Relaxed surfaces of BaPbLa2Ga2O8 (P-1)

Miller indices refer to the conventional cell with roughly a = 6.0 Å, b = 7.4 Å, c = 10.1 Å, alpha = 90.3°, beta = 94.0°, gamma = 90.2°. A slab's termination, or an adsorbate's site, needn't be the most stable one. Unless it was free, the lattice is the bulk crystal's, which may come from another functional.

A (011) slab (4 Ba, 8 Ga, 8 La, 32 O and 4 Pb atoms), relaxed in r2SCAN with the first 22 atoms held:
56
Lattice="5.9254 0 0 0.7269 12.3237 0 0 0 27.0567" pbc="T T F"
Ga 4.131 2.02 11.364
O 2.623 3.055 11.621
La 1.081 4.935 11.725
La 4.398 11.15 11.73
O 4.137 8.673 11.863
Pb 1.508 8.405 12.205
Ga 4.332 6.916 12.384
O 4.199 1.04 12.966
O 2.718 6.402 13.099
Ba 1.062 1.318 13.156
O 5.917 6.733 13.282
O 5.813 10.76 13.775
Ba 4.016 3.851 13.901
O 3.087 11.091 13.957
O 0.879 4.129 14.091
Ga 1.472 10.577 14.673
Pb 4.296 9.088 14.852
O 1.668 8.819 15.194
La 3.996 0.234 15.332
La 1.406 6.342 15.327
O 2.454 2.113 15.435
Ga 0.947 3.149 15.692
O 5.866 6.65 8.039
Ba 4.941 11.842 8.036
O 0.846 0.18 8.348
O 3.19 6.745 8.328
Pb 4.504 4.975 8.726
Ga 1.529 6.274 8.839
O 1.434 4.451 9.296
O 3.38 10.238 9.404
La 4.731 8.191 9.503
La 1.45 2.061 9.633
Ga 1.807 11.165 9.657
O 3.766 1.084 9.832
O 6.088 10.34 9.863
O 1.199 7.148 10.479
O 4.632 5.875 10.845
O 2.23 12.221 11.15
O 5.768 2.829 11.293
O 5.235 2.34 15.764
O 3.574 5.272 15.906
O 1.173 11.617 16.212
O 4.606 10.344 16.577
O 1.312 4.085 17.225
O 5.642 7.152 17.194
La 3.628 3.108 17.424
Ga 3.998 6.327 17.399
La 1.074 9.301 17.554
O 2.425 7.255 17.652
O 3.644 0.718 17.761
Ga 4.276 11.219 18.218
Pb 0.574 0.194 18.33
O 4.231 4.989 18.708
O 2.614 10.747 18.728
Ba 0.864 5.651 19.021
O 5.864 10.842 19.018

A (01-1) slab (4 Ba, 8 Ga, 8 La, 32 O and 4 Pb atoms), relaxed in r2SCAN with the first 22 atoms held:
56
Lattice="5.9254 0 0 0.7873 12.2821 0 0 0 27.3795" pbc="T T F"
Ga 5.15 8.497 11.605
O 0.809 7.585 11.692
La 2.224 5.515 11.914
O 4.986 1.883 12.049
La 5.571 11.667 11.967
Ba 1.849 1.782 12.369
Ga 4.918 3.7 12.519
Pb 2.326 9.103 12.977
O 4.954 9.508 13.135
O 0.588 4.123 13.319
O 3.411 3.756 13.585
O 4.029 12.115 13.795
O 0.926 11.748 14.06
O 2.485 6.364 14.245
Pb 5.114 6.769 14.402
Ga 2.521 12.171 14.861
Ba 4.803 1.808 15.01
O 1.666 1.706 15.331
La 1.869 4.205 15.413
La 5.216 10.356 15.466
O 0.705 8.287 15.688
Ga 2.29 7.374 15.774
O 6.152 3.9 8.186
O 3.428 3.693 8.361
Pb 4.98 11.041 8.485
O 2.756 10.296 8.572
Ba 4.725 5.848 8.753
Ga 1.824 4.237 8.959
O 1.958 6.153 9.233
La 4.974 2.503 9.568
O 5.929 0.239 9.73
La 1.852 8.44 9.676
Ga 2.323 11.571 9.848
O 5.488 9.403 9.965
O 3.185 0.077 10.124
O 1.48 3.582 10.671
O 4.421 4.645 11.017
O 1.873 10.493 11.327
O 3.489 7.755 11.356
O 3.951 8.117 16.024
O 5.567 5.379 16.053
O 3.018 11.227 16.362
O 5.173 0.008 16.709
O 3.467 3.512 17.256
O 1.952 6.468 17.415
Ga 5.117 4.301 17.532
O 0.723 3.351 17.649
La 5.587 7.432 17.704
La 1.678 1.087 17.811
O 5.481 9.719 18.146
Ga 5.616 11.635 18.42
Ba 2.715 10.024 18.627
O 4.683 5.576 18.807
Pb 2.46 4.831 18.895
O 4.012 12.178 19.019
O 1.287 11.972 19.193

A (-111) slab (6 Ba, 12 Ga, 12 La, 48 O and 6 Pb atoms), relaxed in r2SCAN:
84
Lattice="9.4016 0 0 3.2135 10.6821 0 0 0 28.7643" pbc="T T F"
Pb 4.768 6.913 8.062
O 2.609 0.07 8.346
Ba 2.448 2.785 8.451
O 3.936 4.925 8.53
La 3.633 10.262 8.907
O 6.823 3.707 9.045
O 3.075 7.924 9.002
O 9.198 1.653 9.377
Ga 5.203 4.196 9.651
O 6.379 7.814 9.657
Ga 6.526 9.683 9.682
O 10.143 4.352 9.767
La 6.709 1.52 10.278
La 8.093 5.615 10.268
O 11.055 10.029 10.324
O 4.366 2.684 10.384
O 9.651 7.293 10.36
Ga 11.22 8.164 10.362
O 7.956 10.413 10.54
Ga 9.56 2.886 10.703
O 4.968 9.953 10.893
O 5.424 5.46 10.987
Ba 2.663 5.099 11.399
O 7.992 3.291 11.536
O 1.463 2.476 11.906
La 5.341 7.631 12.04
O 2.806 7.925 11.956
Pb 8.86 8.998 12.165
La 3.465 1.266 12.272
Pb 3.177 10.302 12.542
O 6.015 1.238 12.592
O 7.524 6.511 12.588
Ba 6.21 3.951 13.122
O 6.829 9.533 13.123
O 10.39 5.529 13.162
O 3.519 3.311 13.641
O 4.433 6.066 13.889
Ga 8.803 6.061 13.853
O 4.274 8.89 14.087
Ga 6.852 0.814 14.164
La 10.328 3.247 14.252
O 10.623 9.747 14.33
O 1.992 0.935 14.435
La 2.288 7.435 14.512
Ga 5.764 9.868 14.6
O 8.341 1.792 14.677
Ga 3.812 4.621 14.911
O 8.182 4.616 14.876
O 9.096 7.372 15.123
O 5.786 1.149 15.641
O 2.225 5.154 15.603
Ba 6.405 6.731 15.642
Pb 9.438 0.38 16.222
O 5.092 4.172 16.177
O 6.6 9.444 16.173
La 9.15 9.416 16.492
Pb 3.755 1.684 16.599
La 7.275 3.051 16.724
O 9.809 2.757 16.808
O 11.152 8.206 16.859
O 4.623 7.391 17.228
Ba 9.952 5.584 17.365
O 7.191 5.222 17.777
O 7.647 0.73 17.871
Ga 3.055 7.797 18.061
O 4.659 0.269 18.224
O 1.56 0.653 18.44
Ga 1.395 2.518 18.402
O 2.964 3.389 18.404
O 8.249 7.998 18.38
La 4.522 5.067 18.496
La 5.907 9.162 18.486
O 2.472 6.33 18.997
Ga 6.089 0.999 19.082
O 6.236 2.868 19.108
Ga 7.412 6.486 19.113
O 3.417 9.029 19.388
O 5.793 6.975 19.719
O 9.541 2.758 19.762
La 8.982 0.42 19.858
O 8.679 5.757 20.234
Ba 10.167 7.897 20.313
O 10.006 10.613 20.418
Pb 7.847 3.769 20.702

A (001) slab (4 Ba, 8 Ga, 8 La, 32 O and 4 Pb atoms), relaxed in r2SCAN with the first 28 atoms held:
56
Lattice="5.9254 0 0 -0.0302 7.3237 0 0 0 34.5492" pbc="T T F"
La 0.679 7.296 12.882
O 4.999 1.93 13.169
O 1.896 2.361 13.307
O 0.152 4.983 13.92
Ga 3.404 1.536 13.984
Ba 3.289 4.665 14.029
O 2.998 7.093 14.133
O 0.626 0.126 15.513
Ba 0.335 2.554 15.617
O 3.472 2.236 15.726
Ga 0.22 5.683 15.662
O 1.728 4.858 16.339
O 4.55 5.289 16.477
La 2.914 7.247 16.764
La 3.27 3.653 17.785
O 1.633 1.674 18.141
O 4.359 1.33 18.298
O 2.653 5.874 18.83
Ga 0.018 1.941 18.981
O 5.644 3.776 19.11
Pb 0.024 5.988 19.249
Pb 2.843 1.196 20.282
O 3.148 3.408 20.421
Ga 2.848 5.243 20.551
O 0.214 1.31 20.702
O 4.433 5.854 21.234
O 1.234 5.51 21.39
La 5.522 3.531 21.746
La 4.158 3.555 8.094
O 5.283 1.516 8.324
O 2.585 1.924 8.368
O 3.315 5.568 8.9
Ga 0.933 2.093 9.061
O 0.471 3.929 9.096
Pb 1 6.091 9.365
Pb 3.946 1.024 10.147
O 4.046 3.335 10.549
Ga 3.653 5.163 10.677
O 0.787 1.375 10.774
O 5.186 5.876 11.352
O 2.023 5.51 11.472
La 0.349 3.545 11.869
La 5.856 7.263 22.747
O 4.226 1.916 23.066
O 1.147 2.291 23.251
O 5.328 4.955 23.79
Ga 2.658 1.411 23.881
O 2.2 6.955 23.901
Ba 2.515 4.499 23.971
O 5.826 0.197 25.4
Ga 5.334 5.749 25.508
Ba 5.437 2.635 25.561
O 2.81 1.825 25.69
O 0.896 4.982 26.237
O 3.72 5.403 26.222
La 2.123 6.977 26.379
